Relaxed structures from a DFT study of interstitial Cu at the As core of the 90° Shockley partial in GaAs (F-43m)

They can include metastable forms and reference structures, such as a clean host or a free molecule. Learned potentials proposed many of the starting structures, and made any amorphous part.

The defect in the dipole's cell (As288CuGa288, charge -3), relaxed in r2SCAN:
577
Lattice="19.6274 -19.6999 0.0151 21.968 19.6999 -0.0305 0 0 16.0337" pbc="T T T"
Ga 22.711 -15.992 0.01
As 22.618 -13.534 0.01
Ga 24.899 -12.665 0.007
As 17.957 -10.269 0.01
As 24.881 -10.222 0.01
Ga 20.279 -9.443 0.013
Ga 27.186 -9.408 0
As 20.323 -6.985 0.02
As 27.217 -6.964 0.018
Ga 15.698 -6.155 0.007
Ga 22.643 -6.15 0.022
Ga 29.528 -6.17 0.028
Ga 8.598 -6.119 0.012
As 36.305 -3.861 -0.007
As 8.509 -3.66 0.016
As 15.828 -3.697 0.007
As 22.764 -3.696 0.033
As 29.607 -3.723 0.047
Ga 3.824 -2.862 0.008
Ga 18.189 -2.881 0.021
Ga 25.089 -2.858 0.042
As 38.312 -0.456 -0.013
As 18.519 -0.436 0.025
Ga 1.134 0.414 0.018
Ga 20.845 0.408 0.03
As 21.125 2.859 0.021
As 28.07 2.874 0.033
As 14.346 3 0.002
Ga 30.465 3.645 0.036
Ga 16.631 3.744 0.014
Ga 23.458 3.697 0.032
As 30.551 6.126 0.007
As 16.705 6.176 0.01
As 23.572 6.156 0.013
Ga 19.001 6.979 0.006
Ga 25.901 6.98 0.018
As 12.13 9.429 -0.007
As 19.028 9.422 -0.002
As 25.941 9.442 0
Ga 14.441 10.189 0
Ga 21.323 10.258 -0.007
Ga 28.266 10.268 0.001
As 14.431 12.612 0.009
As 21.293 12.711 -0.02
As 28.247 12.732 -0.014
Ga 16.721 13.418 -0.011
Ga 23.591 13.544 -0.019
Ga 31.932 -3.005 0.123
As 3.474 -0.411 0.077
As 25.332 -0.404 0.056
Ga 7.914 0.404 0.058
Ga 27.653 0.437 0.103
Ga 13.871 0.619 0.287
As 32.448 -0.615 0.44
Ga 11.632 0.615 1.316
As 34.714 -0.643 1.783
Ga 12.177 -6.061 1.942
As 12.24 -3.576 1.855
As 10.955 2.937 1.904
As 16.962 -16.837 1.995
Ga 19.262 -15.994 2.007
As 19.158 -13.539 2.009
As 26.041 -13.494 1.995
Ga 14.449 -12.767 2.006
Ga 21.464 -12.713 2.012
As 14.458 -10.279 2.004
As 21.439 -10.257 2.014
As 28.305 -10.239 2
Ga 30.612 -9.474 2.012
Ga 9.813 -9.405 2.017
Ga 16.791 -9.446 2.016
Ga 23.743 -9.417 2.018
As 30.61 -7.052 2.028
As 16.838 -6.976 2.026
As 23.784 -6.967 2.023
As 9.83 -6.908 2.009
Ga 19.177 -6.161 2.027
Ga 26.094 -6.137 2.023
As 5.037 -3.663 2.02
As 19.304 -3.702 2.04
As 26.208 -3.686 2.036
Ga 35.157 -3.037 1.974
Ga 21.646 -2.865 2.041
Ga 14.681 -2.819 1.99
Ga 39.347 0.416 1.991
As 31.676 2.806 2.028
As 4.233 2.877 1.999
As 17.703 2.855 2.017
As 24.598 2.874 2.041
Ga 34.124 3.539 1.969
Ga 20.007 3.685 2.027
Ga 6.485 3.765 1.964
Ga 13.198 3.824 1.978
As 20.122 6.14 2.011
As 34.087 6.052 1.974
As 13.261 6.243 2.008
As 27.063 6.156 2.026
Ga 8.698 7.032 1.954
Ga 15.57 6.979 2.012
Ga 22.43 6.98 2.015
Ga 29.414 6.952 2.032
As 15.584 9.409 2.013
As 22.473 9.439 2
As 29.451 9.44 2.004
Ga 17.88 10.214 2.008
Ga 24.785 10.275 2.001
As 17.859 12.651 2.004
As 24.768 12.735 1.989
Ga 20.134 13.511 1.988
Ga 27.083 13.576 1.993
As 20.046 15.96 1.977
Ga 22.314 16.81 1.977
As 22.023 19.268 1.992
Ga 32.924 -6.342 2.05
As 32.935 -3.947 2.104
Ga 28.529 -2.869 2.057
Ga 7.355 -2.787 2.062
As 15.195 -0.407 2.071
As 21.92 -0.415 2.06
As 28.802 -0.416 2.052
Ga 4.665 0.43 2.065
Ga 17.484 0.398 2.051
Ga 24.264 0.424 2.08
Ga 26.97 3.686 2.071
As 7.047 -0.332 2.205
Ga 31.166 0.393 2.217
As 11.746 -0.364 3.64
Ga 35.764 0.361 3.821
Ga 11.191 -2.755 3.916
As 38.155 -0.441 3.921
Ga 9.847 3.816 3.933
As 20.432 -16.824 4.012
Ga 22.722 -15.988 4.02
As 15.663 -13.561 4.006
As 22.615 -13.536 4.017
Ga 17.983 -12.729 4.013
Ga 24.905 -12.703 4.014
As 10.976 -10.275 4.015
As 17.967 -10.267 4.016
As 24.872 -10.256 4.019
Ga 13.297 -9.402 4
Ga 20.287 -9.442 4.019
Ga 27.168 -9.438 4.011
As 20.335 -6.985 4.024
As 27.179 -7.005 4.028
As 13.321 -6.91 3.983
Ga 29.478 -6.226 4.029
Ga 15.677 -6.12 4.028
Ga 22.653 -6.144 4.028
Ga 8.677 -6.007 4.021
As 36.272 -3.79 4.002
As 15.771 -3.654 4.043
As 22.784 -3.693 4.034
As 8.707 -3.497 4.028
Ga 3.803 -2.871 4.014
Ga 18.154 -2.862 4.04
Ga 25.109 -2.85 4.048
As 3.474 -0.416 4.022
Ga 1.161 0.424 4.005
As 35.399 2.816 3.959
As 14.269 2.867 3.967
As 21.129 2.86 4.032
As 7.565 3.007 3.995
Ga 16.568 3.671 4.013
Ga 23.462 3.702 4.039
Ga 37.723 3.673 3.962
As 16.676 6.123 4.012
As 30.584 6.086 4.04
As 9.839 6.247 3.95
As 23.581 6.165 4.018
Ga 18.978 6.943 4.015
Ga 32.926 6.924 3.988
Ga 12.131 7.032 4.01
Ga 25.911 7 4.02
As 19.019 9.391 4.006
As 12.129 9.456 4.015
As 25.964 9.469 4.003
Ga 14.447 10.193 4.027
Ga 21.312 10.242 4.004
Ga 28.296 10.31 3.999
As 14.436 12.612 4.044
As 21.289 12.695 3.992
As 28.309 12.793 3.99
Ga 16.704 13.469 3.999
Ga 23.584 13.532 3.991
As 23.483 15.985 3.982
Ga 18.881 16.807 3.965
As 29.527 -3.814 4.056
Ga 31.817 -3.018 4.06
As 18.479 -0.417 4.107
As 25.419 -0.409 4.058
Ga 14.041 0.392 4.058
Ga 20.817 0.41 4.076
As 28.142 2.823 4.061
Ga 30.559 3.583 4.076
Ga 27.806 0.345 4.162
As 31.455 -0.67 4.326
Ga 8.08 0.621 4.291
Ga 10.312 0.609 5.335
As 34.897 -0.481 5.89
Ga 39.286 0.406 5.934
As 10.931 2.934 5.914
As 16.95 -16.837 6.005
Ga 19.257 -16.003 6.016
As 19.154 -13.544 6.021
As 26.039 -13.49 6.033
Ga 14.487 -12.725 6.009
Ga 21.461 -12.718 6.024
As 14.476 -10.251 6.002
As 21.434 -10.261 6.026
As 28.311 -10.239 6.013
Ga 9.813 -9.403 6.019
Ga 16.807 -9.436 6.018
Ga 23.737 -9.421 6.022
Ga 30.613 -9.449 6.033
As 16.852 -6.975 6.017
As 23.775 -6.973 6.034
As 30.61 -7.024 6.039
As 9.828 -6.908 6.023
Ga 19.188 -6.16 6.027
Ga 12.174 -6.062 6.008
Ga 26.083 -6.144 6.034
As 5.017 -3.692 6.008
As 19.317 -3.707 6.028
As 12.227 -3.573 6.009
Ga 21.658 -2.87 6.036
Ga 35.111 -2.941 5.98
Ga 7.32 -2.809 6.013
Ga 28.483 -2.815 6.037
As 21.964 -0.423 6.047
Ga 24.294 0.419 6.048
As 4.228 2.885 6.015
As 17.674 2.851 6.027
As 24.608 2.874 6.035
Ga 34.199 3.643 5.997
Ga 13.222 3.722 5.981
Ga 19.993 3.672 6.026
Ga 26.978 3.692 6.037
Ga 6.49 3.77 6.024
As 20.116 6.129 6.018
As 34.138 6.121 5.99
As 13.248 6.17 6
As 27.063 6.162 6.02
Ga 15.555 6.946 6.017
Ga 8.704 7.024 5.972
Ga 22.424 6.972 6.017
Ga 29.409 6.971 6.014
As 15.584 9.38 6.022
As 22.47 9.429 6.006
As 29.449 9.453 6.003
Ga 17.876 10.207 6.004
Ga 24.781 10.264 6.003
As 17.859 12.649 5.989
As 24.761 12.721 5.992
Ga 20.131 13.521 5.99
Ga 27.073 13.556 5.986
As 20.04 15.976 5.972
Ga 22.313 16.825 5.982
As 22.016 19.285 5.972
Ga 32.915 -6.269 6.051
As 32.892 -3.849 6.072
As 26.193 -3.703 6.051
Ga 14.635 -2.79 6.069
As 29.01 -0.454 6.116
As 6.769 -0.398 6.096
Ga 4.495 0.423 6.055
Ga 17.292 0.408 6.099
As 31.878 2.768 6.068
As 14.903 -0.338 6.215
Ga 32.582 0.351 6.165
As 10.204 -0.386 7.64
Ga 10.82 -2.776 7.916
Ga 35.963 0.362 7.875
Ga 9.864 3.785 7.935
As 20.424 -16.826 8.026
Ga 22.712 -15.991 8.03
As 15.666 -13.548 8.019
As 22.617 -13.533 8.03
Ga 17.985 -12.722 8.027
Ga 24.899 -12.665 8.025
As 10.972 -10.271 8.026
As 17.963 -10.26 8.028
As 24.878 -10.223 8.028
Ga 13.304 -9.433 8.011
Ga 20.284 -9.438 8.032
Ga 27.182 -9.411 8.017
As 13.351 -6.956 7.992
As 20.324 -6.982 8.038
As 27.21 -6.97 8.034
Ga 15.7 -6.151 8.025
Ga 22.643 -6.15 8.04
Ga 29.516 -6.17 8.047
Ga 8.601 -6.118 8.029
As 36.269 -3.812 7.959
As 8.512 -3.659 8.034
As 15.828 -3.694 8.024
As 29.56 -3.73 8.044
Ga 3.83 -2.86 8.024
Ga 18.189 -2.881 8.036
Ga 25.081 -2.855 8.045
As 18.514 -0.436 8.036
As 38.269 -0.449 7.969
Ga 1.148 0.419 8.032
Ga 20.837 0.407 8.033
Ga 27.698 0.358 7.972
As 28.116 2.828 8.029
As 35.427 2.8 7.99
As 7.622 2.888 8.004
As 21.122 2.857 8.031
As 14.345 2.999 8.019
Ga 30.53 3.588 8.017
Ga 16.629 3.742 8.03
Ga 23.455 3.696 8.028
Ga 37.731 3.688 7.992
As 30.574 6.092 8
As 9.834 6.219 7.971
As 16.705 6.174 8.026
As 23.571 6.156 8.022
Ga 32.917 6.929 7.994
Ga 12.131 7.001 8.002
Ga 19.001 6.974 8.019
Ga 25.899 6.984 8.017
As 12.129 9.432 8.012
As 19.033 9.415 8.008
As 25.942 9.446 8.009
Ga 14.44 10.191 8.02
Ga 21.325 10.257 8.007
Ga 28.266 10.275 8.003
As 14.428 12.616 8.028
As 21.299 12.709 7.993
As 28.249 12.737 7.997
Ga 16.707 13.453 7.981
Ga 23.595 13.544 7.996
As 23.501 15.997 7.983
Ga 18.88 16.788 7.976
As 22.761 -3.699 8.051
Ga 31.876 -3.015 8.126
As 3.483 -0.409 8.094
As 25.339 -0.412 8.076
Ga 7.917 0.405 8.077
Ga 13.872 0.618 8.303
As 32.381 -0.615 8.453
Ga 11.634 0.615 9.334
As 34.705 -0.636 9.697
As 12.24 -3.575 9.875
As 10.956 2.937 9.922
As 16.964 -16.837 10.019
Ga 19.264 -15.994 10.032
As 19.158 -13.539 10.031
As 26.042 -13.492 10.013
Ga 14.446 -12.771 10.024
Ga 21.464 -12.712 10.033
As 14.456 -10.282 10.024
As 21.439 -10.257 10.034
As 28.305 -10.236 10.018
Ga 30.612 -9.471 10.033
Ga 9.813 -9.403 10.035
Ga 16.789 -9.449 10.035
Ga 23.744 -9.416 10.037
As 16.835 -6.979 10.045
As 23.783 -6.967 10.042
As 30.61 -7.046 10.045
As 9.83 -6.906 10.029
Ga 19.173 -6.163 10.044
Ga 12.178 -6.06 9.962
Ga 26.094 -6.137 10.039
As 5.039 -3.664 10.038
As 26.198 -3.687 10.047
Ga 35.125 -3.043 9.958
Ga 14.681 -2.819 10.008
Ga 39.339 0.415 9.969
As 4.234 2.878 10.018
As 17.703 2.854 10.033
As 24.589 2.876 10.035
Ga 34.112 3.533 9.988
Ga 20.007 3.684 10.038
Ga 26.958 3.693 10.015
Ga 6.486 3.766 9.983
Ga 13.2 3.823 9.996
As 34.081 6.047 9.994
As 20.123 6.139 10.026
As 13.262 6.242 10.025
As 27.057 6.163 10.021
Ga 8.698 7.034 9.973
Ga 15.571 6.977 10.029
Ga 22.431 6.98 10.025
Ga 29.404 6.971 9.998
As 15.586 9.408 10.029
As 22.474 9.438 10.015
As 29.448 9.453 10.001
Ga 17.882 10.213 10.008
Ga 24.786 10.275 10.013
As 17.861 12.65 9.985
As 24.769 12.735 10.005
Ga 20.135 13.511 9.995
Ga 27.084 13.575 10.008
As 20.045 15.96 9.974
Ga 22.313 16.811 9.983
As 22.017 19.269 9.989
Ga 32.921 -6.33 10.065
As 32.898 -3.93 10.114
As 19.299 -3.704 10.058
Ga 21.639 -2.867 10.054
Ga 28.517 -2.871 10.059
Ga 7.356 -2.787 10.08
As 15.194 -0.408 10.089
As 21.889 -0.416 10.071
As 28.755 -0.415 10.051
Ga 4.667 0.431 10.085
Ga 17.484 0.397 10.067
Ga 24.222 0.43 10.054
As 31.648 2.818 10.068
As 7.048 -0.332 10.224
Ga 31.061 0.42 10.215
As 11.746 -0.364 11.658
Ga 35.753 0.312 11.804
Ga 11.191 -2.754 11.934
As 38.169 -0.45 11.897
As 20.435 -16.826 12.032
Ga 22.724 -15.987 12.039
As 15.643 -13.587 12.025
As 22.618 -13.534 12.036
Ga 17.967 -12.744 12.033
Ga 24.91 -12.697 12.032
As 10.972 -10.284 12.036
As 17.958 -10.28 12.034
As 24.881 -10.247 12.037
Ga 13.291 -9.411 12.021
Ga 20.28 -9.449 12.038
Ga 27.179 -9.422 12.029
As 20.329 -6.991 12.042
As 27.199 -6.982 12.044
As 13.319 -6.917 12.003
Ga 15.673 -6.126 12.047
Ga 22.648 -6.148 12.044
Ga 8.676 -6.006 12.039
As 36.291 -3.834 11.959
As 8.706 -3.496 12.047
Ga 3.799 -2.874 12.03
As 3.465 -0.418 12.035
Ga 1.148 0.419 12.013
Ga 27.665 0.434 12.039
As 35.36 2.756 11.976
As 14.272 2.867 11.984
As 21.127 2.861 12.046
As 28.077 2.878 12.046
As 7.566 3.006 12.013
Ga 37.695 3.644 11.988
Ga 16.571 3.67 12.03
Ga 23.459 3.706 12.039
Ga 30.463 3.7 12.042
Ga 9.848 3.815 11.95
As 16.679 6.122 12.029
As 9.84 6.246 11.967
As 23.581 6.168 12.031
As 30.546 6.163 12.025
Ga 18.98 6.946 12.029
Ga 32.916 6.912 12.008
Ga 12.132 7.03 12.027
Ga 25.91 7.001 12.025
As 19.018 9.395 12.016
As 12.13 9.453 12.03
As 25.962 9.469 12.017
Ga 14.446 10.194 12.04
Ga 21.313 10.241 12.018
Ga 28.294 10.308 12.009
As 21.285 12.696 12.005
As 28.308 12.792 12.006
Ga 16.716 13.439 11.986
Ga 23.581 13.531 12.005
As 23.477 15.984 11.994
Ga 18.885 16.8 11.962
Ga 29.507 -6.2 12.051
As 29.561 -3.763 12.062
As 15.768 -3.658 12.062
As 22.775 -3.695 12.051
Ga 31.839 -2.95 12.098
Ga 18.15 -2.865 12.058
Ga 25.1 -2.857 12.053
As 32.248 -0.558 12.083
As 18.471 -0.419 12.127
As 25.34 -0.403 12.052
Ga 14.043 0.392 12.077
Ga 20.805 0.412 12.093
As 14.438 12.613 12.053
Ga 8.078 0.62 12.31
Ga 10.311 0.609 13.352
As 35.232 -0.656 13.938
Ga 30.873 0.398 13.903
Ga 39.269 0.387 13.946
As 10.932 2.933 13.931
As 16.94 -16.855 14.02
Ga 19.248 -16.011 14.032
As 19.149 -13.552 14.037
As 26.042 -13.489 14.049
Ga 14.433 -12.791 14.026
Ga 21.458 -12.721 14.04
As 14.451 -10.297 14.019
As 21.434 -10.263 14.043
As 28.314 -10.235 14.029
Ga 16.786 -9.463 14.035
Ga 9.811 -9.406 14.037
Ga 23.739 -9.421 14.039
Ga 30.617 -9.448 14.048
As 16.841 -6.994 14.034
As 23.777 -6.97 14.05
As 9.827 -6.91 14.041
Ga 19.179 -6.171 14.044
Ga 12.172 -6.064 14.025
As 5.012 -3.696 14.025
As 19.311 -3.714 14.046
As 12.226 -3.575 14.026
Ga 35.228 -3.065 14
Ga 7.315 -2.81 14.029
As 31.587 2.792 14.042
As 4.23 2.884 14.032
As 17.679 2.852 14.046
Ga 34.083 3.465 14.007
Ga 13.223 3.72 13.997
Ga 19.998 3.676 14.046
Ga 6.491 3.77 14.041
As 34.071 6.005 14.007
As 20.116 6.134 14.037
As 13.25 6.168 14.016
As 27.051 6.174 14.038
Ga 15.556 6.946 14.031
Ga 8.706 7.026 13.988
Ga 22.428 6.971 14.036
Ga 29.394 6.99 14.038
As 15.584 9.38 14.035
As 22.469 9.429 14.024
As 29.442 9.465 14.024
Ga 17.878 10.207 14.019
Ga 24.782 10.261 14.022
As 17.856 12.646 14.003
As 24.757 12.719 14.01
Ga 20.129 13.519 14.005
Ga 27.071 13.55 14.005
As 20.033 15.973 13.983
Ga 22.306 16.821 13.995
As 22.007 19.281 13.984
As 30.625 -7.02 14.056
Ga 32.927 -6.256 14.064
Ga 26.088 -6.145 14.051
As 32.939 -3.836 14.087
As 26.188 -3.695 14.068
Ga 21.652 -2.874 14.055
Ga 28.51 -2.909 14.072
Ga 14.634 -2.791 14.088
As 6.762 -0.399 14.112
As 21.95 -0.425 14.067
As 28.648 -0.447 14.102
Ga 4.486 0.42 14.071
Ga 17.294 0.409 14.122
Ga 24.27 0.433 14.068
As 24.583 2.883 14.053
Ga 26.936 3.71 14.053
As 14.904 -0.338 14.234
Cu 33.031 -0.285 14.318
As 10.203 -0.386 15.657
Ga 10.818 -2.777 15.932
As 20.423 -16.829 16.039
As 15.65 -13.569 16.033
Ga 17.972 -12.733 16.04
As 10.969 -10.283 16.04
Ga 13.299 -9.442 16.024
As 13.35 -6.963 16.006
Ga 35.993 0.315 15.998
As 35.395 2.744 16.002
As 7.622 2.887 16.02
Ga 37.701 3.664 15.995
Ga 9.864 3.784 15.95
As 9.834 6.218 15.987
Ga 32.909 6.913 16.009
Ga 12.131 6.999 16.016
As 23.493 15.998 16.002
Ga 18.897 16.781 16.005
